Relaxed crystal structures

YMg3N3 (P63/mmc), relaxed in r2SCAN:
{"group": "P6_3/mmc", "cell": {"a": 3.713, "c": 15.645}, "sites": [["Y", "2c", "1/3", "2/3", 0.25], ["Mg", "2a", 0, 0, 0], ["Mg", "4f", "1/3", "2/3", 0.6123], ["N", "2d", "1/3", "2/3", 0.75], ["N", "4f", "1/3", "2/3", 0.0836]]}

YMg3N3 (R-3), relaxed in r2SCAN:
{"group": "R-3", "cell": {"a": 6.138, "c": 17.196}, "sites": [["Y", "6c", 0, 0, 0.3267], ["Mg", "18f", 0.381, 0.0297, 0.2168], ["N", "18f", 0.371, 0.0106, 0.0885]]}

YMg3N3 (R-3m), relaxed in r2SCAN:
{"group": "R-3m", "cell": {"a": 7.039, "c": 25.922}, "sites": [["Y", "3a", 0, 0, 0], ["Y", "9e", 0.5, 0, 0], ["N", "3b", 0, 0, 0.5], ["N", "9d", 0.5, 0, 0.5], ["N", "6c", 0, 0, 0.2851], ["N", "18h", 0.1578, 0.8422, 0.0553], ["Mg", "18h", 0.8188, 0.1812, 0.0853], ["Mg", "18h", 0.1669, 0.8331, 0.1368]]}

YMg3N3 (R-3m), relaxed in r2SCAN:
{"group": "R-3m", "cell": {"a": 3.46, "c": 212.746}, "sites": [["N", "3a", 0, 0, 0], ["N", "3b", 0, 0, 0.5], ["N", "6c", "1/3", "2/3", 0.0133], ["N", "6c", "2/3", "1/3", 0.0266], ["N", "6c", 0, 0, 0.0399], ["N", "6c", "1/3", "2/3", 0.0531], ["Y", "6c", "2/3", "1/3", 0.0066], ["Y", "6c", 0, 0, 0.0199], ["Y", "6c", "1/3", "2/3", 0.0332], ["Y", "6c", "2/3", "1/3", 0.0465], ["Mg", "6c", 0, 0, 0.0576], ["Mg", "6c", "1/3", "2/3", 0.0673], ["N", "6c", 0, 0, 0.0673], ["Mg", "6c", 0, 0, 0.077], ["N", "6c", "1/3", "2/3", 0.0815], ["Mg", "6c", "2/3", "1/3", 0.086], ["Mg", "6c", "1/3", "2/3", 0.0957], ["N", "6c", "2/3", "1/3", 0.0957], ["Mg", "6c", "2/3", "1/3", 0.1054], ["N", "6c", "1/3", "2/3", 0.1099], ["Mg", "6c", 0, 0, 0.1144], ["Mg", "6c", "1/3", "2/3", 0.1241], ["N", "6c", 0, 0, 0.1241], ["Mg", "6c", 0, 0, 0.1338], ["N", "6c", "1/3", "2/3", 0.1383], ["Mg", "6c", "2/3", "1/3", 0.1428], ["Mg", "6c", "1/3", "2/3", 0.1525], ["N", "6c", "2/3", "1/3", 0.1525], ["Mg", "6c", "2/3", "1/3", 0.1622]]}

YMg3N3 (R3m), relaxed in r2SCAN:
{"group": "R3m", "cell": {"a": 3.458, "c": 26.7}, "sites": [["Y", "3a", 0, 0, 0], ["N", "3a", "2/3", "1/3", 0.055], ["Mg", "3a", "1/3", "2/3", 0.088], ["N", "3a", "1/3", "2/3", 0.1663], ["Mg", "3a", "2/3", "1/3", 0.1618], ["Mg", "3a", "1/3", "2/3", 0.2438], ["N", "3a", 0, 0, 0.2827]]}

YMg3N3 (Pnma), relaxed in r2SCAN:
{"group": "Pnma", "cell": {"a": 5.872, "b": 3.522, "c": 18.093}, "sites": [["Y", "4c", 0.009, 0.75, 0.0978], ["N", "4c", 0.7051, 0.25, 0.8147], ["N", "4c", 0.7419, 0.75, 0.9699], ["N", "4c", 0.7563, 0.25, 0.1364], ["Mg", "4c", 0.8891, 0.25, 0.3571], ["Mg", "4c", 0.8509, 0.75, 0.5257], ["Mg", "4c", 0.8435, 0.25, 0.7136]]}

YMg3N3 (R-3m), relaxed in r2SCAN:
{"group": "R-3m", "cell": {"a": 3.461, "c": 106.335}, "sites": [["Y", "6c", 0, 0, 0.0399], ["Y", "6c", 0, 0, 0.3466], ["Mg", "6c", 0, 0, 0.1189], ["Mg", "6c", 0, 0, 0.1577], ["Mg", "6c", 0, 0, 0.2325], ["Mg", "6c", 0, 0, 0.2712], ["Mg", "6c", 0, 0, 0.4148], ["Mg", "6c", 0, 0, 0.4716], ["N", "3a", 0, 0, 0], ["N", "3b", 0, 0, 0.5], ["N", "6c", 0, 0, 0.1383], ["N", "6c", 0, 0, 0.2518], ["N", "6c", 0, 0, 0.3067], ["N", "6c", 0, 0, 0.3865], ["N", "6c", 0, 0, 0.4432]]}
